Relaxed crystal structures

W2MnCoB2 (Pmc21), relaxed in r2SCAN:
{"group": "Pmc2_1", "cell": {"a": 3.212, "b": 6.773, "c": 5.761}, "sites": [["W", "2a", 0, 0.9238, 0.03], ["W", "2b", 0.5, 0.5803, 0.9664], ["Mn", "2a", 0, 0.3064, 0.1377], ["Co", "2b", 0.5, 0.1958, 0.8562], ["B", "2a", 0, 0.3769, 0.7617], ["B", "2b", 0.5, 0.1102, 0.2354]]}

Nb2MnCoSi2 (Pmc21), relaxed in r2SCAN:
{"group": "Pmc2_1", "cell": {"a": 3.626, "b": 7.277, "c": 6.274}, "sites": [["Nb", "2a", 0, 0.926, 0.028], ["Nb", "2b", 0.5, 0.5778, 0.9715], ["Mn", "2a", 0, 0.312, 0.1474], ["Co", "2b", 0.5, 0.1916, 0.8657], ["Si", "2a", 0, 0.3657, 0.771], ["Si", "2b", 0.5, 0.1123, 0.2321]]}

YCo (Pnma), relaxed in r2SCAN:
{"group": "Pnma", "cell": {"a": 7.655, "b": 3.9, "c": 5.628}, "sites": [["Y", "4c", 0.1791, 0.25, 0.1213], ["Co", "4c", 0.0245, 0.25, 0.5894]]}

YThCo2 (I41md), relaxed in r2SCAN:
{"group": "I4_1md", "cell": {"a": 3.808, "c": 23.042}, "sites": [["Y", "4a", 0, 0, 0.18], ["Th", "4a", 0, 0, 0.5668], ["Co", "4a", 0, 0, 0.045], ["Co", "4a", 0, 0, 0.7216]]}

Y4Co3Ni (Cc), relaxed in r2SCAN:
{"group": "Cc", "cell": {"a": 11.144, "b": 11.145, "c": 11.021, "beta": 104.73}, "sites": [["Co", "4a", 0.0132, 0.0617, 0.053], ["Co", "4a", 0.2633, 0.3126, 0.0496], ["Co", "4a", 0.1113, 0.1867, 0.9504], ["Co", "4a", 0.3632, 0.4387, 0.9497], ["Co", "4a", 0.2666, 0.8126, 0.0653], ["Co", "4a", 0.5163, 0.0622, 0.0653], ["Ni", "4a", 0.3591, 0.9368, 0.9377], ["Ni", "4a", 0.6106, 0.1879, 0.9394], ["Y", "4a", 0.0916, 0.9355, 0.8593], ["Y", "4a", 0.3421, 0.1859, 0.8598], ["Y", "4a", 0.3382, 0.6892, 0.8603], ["Y", "4a", 0.5886, 0.9395, 0.8603], ["Y", "4a", 0.288, 0.0605, 0.1413], ["Y", "4a", 0.5382, 0.31, 0.1442], ["Y", "4a", 0.5337, 0.8148, 0.1416], ["Y", "4a", 0.7839, 0.0644, 0.1447]]}

LuCo (I41/amd), relaxed in r2SCAN:
{"group": "I4_1/amd", "origin": 2, "cell": {"a": 3.902, "c": 19.987}, "sites": [["Lu", "8e", 0, 0.25, 0.1778], ["Co", "8e", 0, 0.25, 0.0274]]}
